Relaxed structures from a DFT study of these cases:
- rutile TiO2 with 2 Al for Ti and 1 O vacancy in 12 formula units; one quasi-random cell, stress-free
- anatase TiO2 with 2 Al for Ti and 1 O vacancy in 12 formula units; one quasi-random cell, stress-free
- α-PbO2-type TiO2 with 2 Al for Ti and 1 O vacancy in 12 formula units; one quasi-random cell, stress-free
- corundum Al2O3; stress-free

They can include metastable forms, forms that only their symmetry keeps from distorting, and reference structures, such as a clean host or a free molecule. Many lattices were held, and may come from another functional. Learned potentials proposed many of the starting structures, and made any amorphous part.

A crystal, started in the rutile structure (2 Al, 23 O and 10 Ti atoms), loosely relaxed in PBEsol with the lattice free:
35
Lattice="4.598 4.6008 0.002 4.5116 -4.5143 -0.003 0.001 -0.0048 -8.8473" pbc="T T T"
Al 4.643 0.102 -8.836
O 1.396 1.376 -8.83
O 3.198 3.18 -8.84
Ti 2.364 -2.177 -7.672
O 5.444 -0.816 -7.35
O 8.194 0.947 -7.358
Ti 2.321 2.258 -7.373
O 5.486 3.658 -7.357
O 3.73 0.907 -7.348
O 3.008 -1.536 -5.911
Ti 4.318 -0.257 -5.93
Ti 0.015 -0.012 -5.904
O 1.396 1.366 -5.9
O 3.208 3.178 -5.901
O 5.449 -0.816 -4.497
O 3.723 0.91 -4.487
Ti 6.818 -2.174 -4.436
O 8.182 0.956 -4.442
O 5.494 3.651 -4.439
Ti 2.388 -2.149 -4.166
O 1.398 1.382 -2.976
O 3.204 3.179 -2.966
Ti 4.583 0.206 -2.882
O 5.999 1.475 -2.91
Ti 4.572 4.554 -2.906
O 3.201 -1.329 -2.847
Ti 6.694 -2.241 -1.474
O 5.472 -0.806 -1.46
O 8.218 0.963 -1.483
Al 6.86 2.33 -1.461
O 5.495 3.689 -1.477
O 3.719 0.955 -1.445
O 3.221 -1.312 -0.094
O 5.987 1.453 -0.029
Ti 4.545 4.527 -0.024

A crystal, started in the rutile structure (2 Al, 23 O and 10 Ti atoms), loosely relaxed in PBEsol with the lattice free:
35
Lattice="4.6016 4.6028 0.014 4.5125 -4.5136 0.003 -0.0164 -0.0106 -8.8422" pbc="T T T"
O 5.882 -3.13 -8.832
O 3.207 -1.3 -8.786
Ti 6.84 2.332 -7.511
Ti 6.674 -2.218 -7.368
O 5.462 -0.782 -7.371
O 3.717 0.974 -7.387
O 8.209 0.947 -7.334
O 5.455 3.703 -7.339
O 3.207 -1.299 -5.956
O 5.891 -3.125 -5.86
Ti 4.551 0.223 -5.942
O 5.99 1.488 -5.871
O 3.187 3.188 -5.854
Ti 4.534 4.539 -5.88
Ti 2.376 -2.137 -4.663
Ti 6.758 -2.197 -4.4
O 8.173 0.968 -4.374
O 5.482 3.664 -4.378
O 5.426 -0.813 -4.33
O 3.7 0.916 -4.341
O 2.977 -1.541 -2.888
Ti 4.295 -0.255 -2.895
O 1.382 1.376 -2.932
O 3.192 3.188 -2.933
Ti 4.567 4.565 -2.891
O 5.433 -0.809 -1.495
O 3.713 0.921 -1.496
O 8.171 0.978 -1.461
Ti 2.297 2.257 -1.472
O 5.492 3.656 -1.461
Al 2.369 -2.148 -1.289
O 7.702 -1.318 0.009
Al 4.609 0.093 -0.015
O 5.988 1.471 -0.044
Ti 4.536 4.534 -0.003

A crystal, started in the rutile structure (2 Al, 23 O and 10 Ti atoms), relaxed in PBEsol with the lattice free:
35
Lattice="4.6165 4.618 -0.0155 4.5143 -4.5156 -0.0026 0.0174 0.0125 -8.8242" pbc="T T T"
O 7.73 -1.294 -8.833
Ti 6.743 -2.133 -7.381
O 5.415 -0.796 -7.449
O 3.71 0.916 -7.449
O 8.209 0.998 -7.383
O 5.507 3.705 -7.381
Ti 2.449 -2.061 -7.152
O 5.908 -3.108 -5.897
O 7.724 -1.304 -5.926
Ti 9.059 0.038 -5.911
Ti 4.599 0.288 -5.934
O 6.036 1.541 -5.93
O 3.238 -1.267 -5.799
Ti 6.737 -2.281 -4.416
O 5.518 -0.75 -4.437
O 3.752 1.014 -4.419
O 8.225 0.971 -4.432
O 5.481 3.722 -4.427
Ti 6.866 2.361 -4.311
O 5.907 -3.114 -2.954
O 3.232 -1.288 -3.007
O 7.712 -1.306 -2.929
Ti 4.729 0.028 -2.9
Ti 9.065 0.045 -2.936
O 6.034 1.519 -2.861
Al 2.41 -2.099 -1.62
O 8.195 1.006 -1.477
Ti 2.381 2.245 -1.455
O 5.513 3.687 -1.477
O 5.422 -0.807 -1.39
O 3.704 0.908 -1.393
Ti 9.122 0.099 -0.055
O 5.895 -3.126 -0.009
O 3.012 -1.494 -0.039
Al 4.296 -0.208 -0.016

A crystal, started in the rutile structure (2 Al, 23 O and 10 Ti atoms), relaxed in r2SCAN+rVV10 with the lattice free:
35
Lattice="4.6052 4.6064 -0.0161 4.5047 -4.5059 -0.0022 0.0176 0.0134 -8.8432" pbc="T T T"
O 7.713 -1.291 -8.851
O 5.404 -0.793 -7.473
O 3.701 0.913 -7.469
Ti 6.742 -2.138 -7.399
O 8.183 0.991 -7.402
O 5.489 3.689 -7.398
Ti 2.438 -2.061 -7.179
Ti 4.604 0.27 -5.952
O 5.89 -3.105 -5.913
O 7.703 -1.302 -5.937
Ti 9.047 0.046 -5.92
O 6.02 1.53 -5.937
O 3.229 -1.269 -5.822
Ti 6.73 -2.269 -4.428
O 5.503 -0.754 -4.438
O 3.739 1.008 -4.434
O 8.208 0.971 -4.441
O 5.47 3.713 -4.439
Ti 2.256 -2.242 -4.306
O 5.892 -3.112 -2.956
O 3.22 -1.285 -2.996
O 7.696 -1.306 -2.935
Ti 4.707 0.048 -2.9
Ti 9.054 0.052 -2.937
O 6.021 1.518 -2.87
Al 2.401 -2.098 -1.619
O 8.168 1.002 -1.481
Ti 2.365 2.251 -1.462
O 5.5 3.67 -1.479
O 5.412 -0.802 -1.39
O 3.7 0.91 -1.387
Ti 9.1 0.098 -0.055
O 5.878 -3.124 -0.009
O 3.009 -1.487 -0.045
Al 4.288 -0.206 -0.018

A crystal, started in the rutile structure (2 Al, 23 O and 10 Ti atoms), relaxed in LDA with the lattice free:
35
Lattice="4.5705 4.572 -0.0141 4.4741 -4.4756 -0.0013 0.0149 0.0124 -8.7619" pbc="T T T"
O 7.654 -1.288 -8.767
O 5.361 -0.795 -7.39
O 3.664 0.906 -7.398
Ti 6.695 -2.134 -7.323
O 8.122 0.982 -7.329
O 5.449 3.66 -7.329
Ti 2.428 -2.041 -7.105
O 5.847 -3.093 -5.852
Ti 8.996 0.054 -5.862
Ti 4.569 0.264 -5.891
O 5.977 1.523 -5.888
O 3.177 3.175 -5.877
O 3.208 -1.253 -5.748
Ti 6.702 -2.235 -4.384
O 5.465 -0.746 -4.411
O 3.715 1.001 -4.382
O 8.141 0.956 -4.401
O 5.424 3.679 -4.394
Ti 6.801 2.336 -4.284
O 3.203 -1.277 -2.985
O 5.843 -3.092 -2.933
O 7.634 -1.297 -2.91
Ti 4.669 0.043 -2.878
Ti 8.998 0.06 -2.908
O 5.971 1.496 -2.839
Al 2.382 -2.085 -1.608
O 8.109 0.99 -1.465
O 5.457 3.643 -1.468
O 5.375 -0.807 -1.376
O 3.666 0.899 -1.385
Ti 2.334 2.233 -1.449
O 5.834 -3.106 -0.008
O 2.985 -1.48 -0.041
Al 4.26 -0.204 -0.015
Ti 9.028 0.086 -0.047

A crystal, started in the columbite structure (2 Al, 23 O and 10 Ti atoms), loosely relaxed in PBEsol with the lattice free:
35
Lattice="4.5273 -0.0277 -4.8975 4.4745 5.4359 -0.0179 4.5197 -5.4893 4.8595" pbc="T T T"
Al 4.42 0.863 -3.717
Ti 6.644 3.625 -3.633
O 5.542 -0.689 -2.883
O 5.688 2.034 -2.877
O 7.995 0.536 -2.087
O 3.465 0.656 -2.086
O 7.735 3.314 -2.059
O 7.827 -2.242 -2.035
Ti 9.099 -1.028 -1.341
Ti 4.494 -0.916 -1.278
Ti 6.749 1.687 -1.333
Al 6.637 -3.372 -1.133
Ti 4.569 4.366 -1.065
O 10.152 0.614 -0.52
O 10.237 -2.155 -0.42
O 5.685 -2.048 -0.38
O 5.531 0.609 -0.412
O 5.719 3.232 -0.338
O 7.755 -3.396 0.351
O 3.445 -0.66 0.369
O 12.454 -0.715 0.353
O 8.04 -0.644 0.401
O 7.803 2.016 0.363
O 3.26 2.059 0.393
Ti 9.161 0.897 0.933
Ti 6.897 -1.887 1.203
Ti 4.542 0.948 1.206
Ti 2.314 -1.807 1.256
O 5.554 -0.691 2.021
O 5.703 -3.425 2.051
O 9.946 -0.662 2.08
O 5.777 1.985 2.095
O 7.773 -2.08 2.849
Ti 6.742 -3.782 3.649
O 5.389 -4.842 4.419

A crystal, started in the columbite structure (2 Al, 23 O and 10 Ti atoms), loosely relaxed in PBEsol with the lattice free:
35
Lattice="4.493 -0.0308 -4.8719 4.4684 5.4262 0.0118 4.5663 -5.4967 4.9051" pbc="T T T"
Al 4.471 0.81 -3.672
Ti 6.651 3.622 -3.594
O 5.533 -0.689 -2.858
O 5.701 2.017 -2.832
O 8.001 0.475 -2.114
O 3.488 0.607 -2.072
O 7.665 3.291 -1.955
O 7.867 -2.158 -1.945
Ti 6.833 1.591 -1.4
Ti 4.531 -0.999 -1.213
Ti 9.248 -0.959 -1.192
Al 11.252 1.86 -1.14
O 5.754 -2.14 -0.406
O 1.013 0.59 -0.386
O 5.559 0.617 -0.423
O 10.063 0.624 -0.415
O 10.292 -2.188 -0.335
O 7.826 -3.451 0.423
O 12.512 -0.761 0.444
O 3.481 -0.688 0.366
O 8.039 -0.655 0.407
O 3.352 2.05 0.387
O 7.671 2.113 0.351
Ti 8.996 0.987 1.104
Ti 6.946 -1.964 1.2
Ti 4.623 0.925 1.189
Ti 2.444 -1.775 1.46
O 5.593 -0.703 2.037
O 5.745 2.098 2.049
O 5.738 -3.446 2.078
O 10.024 -0.694 2.1
O 7.869 0.687 2.812
O 7.829 -2.144 2.876
Ti 8.765 -0.641 3.562
Ti 6.872 -3.805 3.696

A crystal, started in the columbite structure (2 Al, 23 O and 10 Ti atoms), relaxed in PBEsol with the lattice free:
35
Lattice="4.4757 -0.0455 -4.8483 4.4527 5.4139 0.0297 4.6198 -5.5258 4.9307" pbc="T T T"
Ti 6.617 3.645 -3.619
Al 4.724 0.594 -3.484
O 5.682 2.032 -2.81
O 5.622 -0.756 -2.709
O 3.533 0.644 -2.04
O 7.937 0.566 -1.976
O 7.746 3.33 -1.988
O 7.819 -2.263 -1.879
Al 11.111 1.728 -1.338
Ti 6.692 1.756 -1.244
Ti 4.581 -1.078 -1.103
Ti 8.953 -1.061 -1.109
O 5.859 -2.229 -0.301
O 10.241 -2.15 -0.281
O 5.541 0.57 -0.337
O 10.08 0.598 -0.321
O 1.006 0.732 -0.32
O 5.678 3.375 -0.349
O 3.508 -0.675 0.432
O 7.784 2.021 0.45
O 3.268 2.121 0.377
O 8.015 -0.739 0.505
O 12.546 -0.665 0.588
Ti 2.233 -1.892 1.131
Ti 9.067 0.884 1.207
Ti 4.412 0.953 1.215
Ti 6.679 -1.719 1.414
O 5.904 -3.416 2.028
O 5.665 2.04 2.04
O 5.522 -0.616 2.128
O 10.084 -0.683 2.163
O 7.832 -2.129 2.891
O 7.974 0.604 2.944
Ti 6.925 -3.8 3.671
Ti 8.95 -0.829 3.727

A crystal, started in the columbite structure (2 Al, 23 O and 10 Ti atoms), loosely relaxed in r2SCAN+rVV10 with the lattice free:
35
Lattice="4.4691 -0.0408 -4.8509 4.4507 5.4137 0.0285 4.6073 -5.518 4.9334" pbc="T T T"
Ti 6.61 3.654 -3.62
Al 4.712 0.605 -3.486
O 5.665 2.035 -2.813
O 5.608 -0.739 -2.717
O 3.529 0.643 -2.042
O 7.922 0.569 -1.98
O 7.739 3.329 -1.994
O 7.806 -2.258 -1.888
Al 11.096 1.736 -1.337
Ti 6.672 1.761 -1.243
Ti 4.569 -1.073 -1.111
Ti 8.938 -1.051 -1.113
O 5.85 -2.228 -0.307
O 10.223 -2.144 -0.284
O 5.539 0.567 -0.332
O 10.071 0.604 -0.325
O 1.004 0.729 -0.314
O 5.669 3.37 -0.346
O 3.497 -0.668 0.428
O 7.779 2.031 0.443
O 3.269 2.125 0.379
O 8.002 -0.728 0.502
O 12.521 -0.641 0.59
Ti 2.233 -1.884 1.142
Ti 9.056 0.895 1.206
Ti 4.41 0.957 1.223
Ti 6.672 -1.716 1.407
O 5.893 -3.408 2.031
O 5.662 2.045 2.049
O 5.514 -0.616 2.125
O 10.071 -0.669 2.167
O 7.824 -2.124 2.889
O 7.956 0.611 2.945
Ti 6.91 -3.791 3.678
Ti 8.935 -0.822 3.736

A crystal, started in the columbite structure (2 Al, 23 O and 10 Ti atoms), loosely relaxed in LDA with the lattice free:
35
Lattice="4.4435 -0.0376 -4.813 4.4236 5.3661 0.0237 4.5678 -5.4642 4.8858" pbc="T T T"
Ti 6.578 3.617 -3.605
Al 4.677 0.607 -3.461
O 5.629 2.03 -2.798
O 5.575 -0.734 -2.692
O 3.509 0.633 -2.016
O 7.868 0.574 -1.97
O 7.686 3.309 -1.987
O 7.746 -2.218 -1.899
Al 11.025 1.715 -1.331
Ti 6.629 1.76 -1.233
Ti 4.54 -1.054 -1.103
Ti 8.887 -1.018 -1.11
O 5.633 3.35 -0.353
O 5.819 -2.204 -0.309
O 10.157 -2.124 -0.308
O 5.497 0.57 -0.337
O 9.987 0.592 -0.332
O 0.998 0.725 -0.317
O 3.473 -0.659 0.423
O 7.719 2.011 0.432
O 3.241 2.117 0.37
O 7.948 -0.725 0.491
O 12.432 -0.628 0.567
Ti 2.238 -1.863 1.153
Ti 8.977 0.877 1.213
Ti 4.377 0.954 1.208
Ti 6.622 -1.695 1.39
O 5.847 -3.373 2.001
O 5.619 2.031 2.019
O 9.998 -0.66 2.138
O 5.47 -0.593 2.098
O 7.768 -2.104 2.855
O 7.912 0.609 2.906
Ti 6.844 -3.751 3.637
Ti 8.898 -0.849 3.701
